Relaxed point defects in CdZn2S3 (Cmc21)

Each is one defect in a periodic cell, named by the atoms that it adds and removes. Nearby atoms may have rearranged, and its site needn't be the most stable one. Unless it was free, the lattice is the bulk crystal's, which may come from another functional.

One Cd vacancy (Cd11S36Zn24), relaxed in r2SCAN+rVV10:
71
Lattice="11.7188 0 0 -17.5782 -10.1557 0 0 0 -12.7443" pbc="T T T"
Cd -11.719 -7.961 -12.743
Zn -7.836 -7.882 -12.664
Zn -3.883 -7.882 -12.664
Zn -1.992 -4.484 -12.741
Zn 1.992 -4.484 -12.741
Cd 0 -1.126 -12.63
S -7.86 -7.873 -10.378
S -3.859 -7.873 -10.378
S -2.097 -4.445 -10.41
S 2.097 -4.445 -10.41
S 3.767 -1.061 -10.412
S 7.952 -1.061 -10.412
S -11.719 -8.07 -10.207
S -5.859 -4.656 -10.211
S 0 -1.185 -10.145
Zn -13.779 -9.032 -9.573
Zn -9.659 -9.032 -9.573
Zn -7.836 -5.735 -9.572
Zn -3.883 -5.735 -9.572
Cd 0 -5.609 -9.592
Zn -1.937 -2.258 -9.57
Zn 1.937 -2.258 -9.57
Cd 5.859 -2.204 -9.569
S -13.808 -9.096 -7.23
S -9.629 -9.096 -7.23
S -5.859 -8.845 -7.231
S -7.955 -5.715 -7.232
S -3.764 -5.715 -7.232
S -2.083 -2.332 -7.23
S 2.083 -2.332 -7.23
S 0 -5.497 -7.044
S 5.859 -2.109 -7.028
Cd 0 -1.06 -6.485
Cd -11.719 -7.949 -6.387
Zn -7.776 -7.908 -6.421
Zn -3.943 -7.908 -6.421
Cd -5.859 -4.572 -6.403
Zn -1.988 -4.487 -6.371
Zn 1.988 -4.487 -6.371
Zn 3.859 -1.1 -6.38
Zn 7.86 -1.1 -6.38
S -7.939 -7.827 -4.071
S -3.78 -7.827 -4.071
S -2.086 -4.438 -4.036
S 2.086 -4.438 -4.036
S 3.771 -1.055 -4.041
S 7.947 -1.055 -4.041
S -5.859 -4.66 -3.855
S 0 -1.27 -3.913
S -11.719 -8.047 -3.843
Zn -13.723 -9.046 -3.188
Zn -9.714 -9.046 -3.188
Cd -5.859 -8.992 -3.206
Zn -7.847 -5.676 -3.188
Zn -3.872 -5.676 -3.188
Cd 0 -5.597 -3.189
Zn -1.971 -2.266 -3.189
Zn 1.971 -2.266 -3.189
Cd 5.859 -2.212 -3.197
S -13.819 -9.096 -0.852
S -9.618 -9.096 -0.852
S -7.949 -5.728 -0.853
S -3.769 -5.728 -0.853
S -2.056 -2.318 -0.852
S 2.056 -2.318 -0.852
S -5.859 -8.87 -0.688
S 0 -5.505 -0.651
S 5.859 -2.113 -0.659
Cd -5.859 -4.57 -0.003
Zn 3.857 -1.107 0
Zn 7.861 -1.107 0
